Relaxed structures: P42/mnm MgF2(100) on P4/nmm BaHI(001)

3 cells of MgF2(100) on 2 of BaHI(001), with [010] along [100]; the film is strained by +3.9% and +2.8% in the plane and −3.4% along its normal. The learned potential PET-MAD placed the film on the substrate, for up to three pairs of terminations. DFT then relaxed up to 6 Å on each side of the interface, with the rest of the substrate held and the rest of the film rigid, and the same atoms of each slab alone.

The interface (12 Ba, 48 F, 12 H, 12 I and 24 Mg atoms), relaxed in r2SCAN+rVV10:
108
Lattice="4.7147 0 0 0 9.4294 0 0 0 53.76" pbc="T T F"
I 2.357 0 6.992
I 2.357 4.715 6.992
Ba 0 2.358 8.403
Ba 0 7.073 8.403
H 0 -0.001 9.702
H 2.351 2.355 9.702
H 0 4.714 9.702
H 2.351 7.069 9.702
Ba 2.353 0.002 11.027
Ba 2.353 4.716 11.027
I 0 2.357 12.296
I 0 7.072 12.296
I 2.357 0 14.738
I 2.357 4.715 14.738
Ba 0 2.357 16.035
Ba 0 7.072 16.035
H 0 0 17.367
H 2.357 2.357 17.367
H 0 4.715 17.367
H 2.357 7.072 17.367
Ba 2.357 0 18.699
Ba 2.357 4.715 18.699
I 0 2.357 19.996
I 0 7.072 19.996
I 2.357 0 22.438
I 2.357 4.715 22.438
Ba 4.707 2.322 23.739
Ba 4.706 7.104 23.739
H 0.001 4.713 24.968
H 2.34 2.285 25.073
H 2.34 7.14 25.072
H 4.707 9.428 25.191
Ba 2.361 4.712 26.262
Ba 2.342 9.427 26.6
I 0.02 2.52 27.605
I 0.018 6.904 27.604
F 2.442 4.702 29.098
F 2.396 1.381 29.315
F 2.39 8.014 29.323
Mg 3.095 3.097 30.066
Mg 3.096 6.303 30.07
Mg 3.135 9.414 30.387
F 4.115 4.699 30.942
F 4.138 1.57 31.055
F 4.139 7.828 31.057
F 1.725 3.127 31.486
F 1.726 6.271 31.489
F 1.712 9.415 31.658
Mg 0.798 1.583 32.442
Mg 0.794 4.699 32.356
Mg 0.799 7.816 32.442
F 4.599 3.147 33.289
F 4.599 6.251 33.29
F 4.564 9.414 33.295
F 2.238 4.699 33.739
F 2.239 1.57 33.775
F 2.239 7.829 33.775
Mg 3.152 3.128 34.651
Mg 3.152 6.271 34.651
Mg 3.152 9.414 34.651
F 4.07 1.553 35.525
F 4.07 4.696 35.525
F 4.07 7.839 35.525
F 1.71 3.128 35.99
F 1.71 6.271 35.99
F 1.71 9.414 35.99
Mg 0.795 1.558 36.865
Mg 0.795 4.701 36.865
Mg 0.795 7.844 36.865
F 4.593 3.132 37.741
F 4.593 6.275 37.741
F 4.593 9.418 37.741
F 2.238 1.559 38.203
F 2.238 4.702 38.203
F 2.238 7.845 38.203
Mg 3.152 3.128 39.082
Mg 3.152 6.271 39.082
Mg 3.152 9.414 39.082
F 4.07 1.553 39.955
F 4.07 4.696 39.955
F 4.07 7.839 39.955
F 1.71 3.128 40.421
F 1.71 6.271 40.421
F 1.71 9.414 40.421
Mg 0.795 1.558 41.296
Mg 0.795 4.701 41.296
Mg 0.795 7.844 41.296
F 4.596 3.128 42.184
F 4.596 6.271 42.184
F 4.596 9.415 42.184
F 2.234 1.556 42.647
F 2.234 4.7 42.647
F 2.234 7.843 42.647
Mg 3.149 3.128 43.531
Mg 3.149 6.271 43.531
Mg 3.149 9.414 43.531
F 4.076 1.556 44.413
F 4.076 4.699 44.413
F 4.076 7.842 44.413
F 1.792 3.13 44.946
F 1.792 6.273 44.946
F 1.792 9.416 44.946
Mg 0.722 1.555 45.803
Mg 0.722 4.699 45.803
Mg 0.722 7.842 45.803
F 0.157 3.126 46.761
F 0.157 6.269 46.761
F 0.157 9.412 46.761

The strained slab of P42/mnm MgF2(100) alone (48 F and 24 Mg atoms), relaxed in r2SCAN+rVV10:
72
Lattice="4.7147 0 0 0 9.4294 0 0 0 30.72" pbc="T T F"
F 2.474 1.552 6.595
F 2.474 4.695 6.595
F 2.474 7.838 6.595
Mg 3.049 3.123 7.536
Mg 3.049 6.267 7.536
Mg 3.05 9.41 7.536
F 4.127 1.552 8.39
F 4.127 4.695 8.39
F 4.127 7.838 8.39
F 1.695 3.124 8.929
F 1.695 6.267 8.929
F 1.695 9.41 8.928
Mg 0.767 1.552 9.801
Mg 0.767 4.695 9.801
Mg 0.767 7.838 9.801
F 4.565 3.123 10.685
F 4.565 6.267 10.685
F 4.565 9.41 10.685
F 2.211 1.553 11.151
F 2.211 4.696 11.151
F 2.211 7.839 11.151
Mg 3.124 3.124 12.039
Mg 3.124 6.268 12.039
Mg 3.124 9.411 12.039
F 4.043 1.55 12.912
F 4.043 4.693 12.912
F 4.043 7.836 12.912
F 1.683 3.124 13.378
F 1.683 6.267 13.378
F 1.683 9.41 13.378
Mg 0.767 1.554 14.253
Mg 0.767 4.698 14.253
Mg 0.767 7.841 14.253
F 4.565 3.128 15.129
F 4.565 6.271 15.129
F 4.565 9.414 15.129
F 2.21 1.556 15.591
F 2.21 4.699 15.591
F 2.21 7.842 15.591
Mg 3.124 3.124 16.469
Mg 3.124 6.268 16.469
Mg 3.124 9.411 16.469
F 4.043 1.55 17.342
F 4.043 4.693 17.342
F 4.043 7.836 17.342
F 1.683 3.124 17.808
F 1.683 6.267 17.808
F 1.683 9.41 17.808
Mg 0.767 1.554 18.683
Mg 0.767 4.698 18.683
Mg 0.767 7.841 18.683
F 4.568 3.125 19.572
F 4.568 6.268 19.572
F 4.568 9.411 19.572
F 2.207 1.553 20.034
F 2.207 4.696 20.034
F 2.207 7.839 20.034
Mg 3.121 3.124 20.918
Mg 3.121 6.267 20.918
Mg 3.121 9.41 20.918
F 4.049 1.552 21.801
F 4.049 4.695 21.801
F 4.049 7.838 21.801
F 1.764 3.126 22.334
F 1.764 6.269 22.334
F 1.764 9.412 22.334
Mg 0.694 1.552 23.191
Mg 0.694 4.695 23.191
Mg 0.694 7.838 23.191
F 0.129 3.123 24.149
F 0.129 6.266 24.149
F 0.129 9.409 24.149
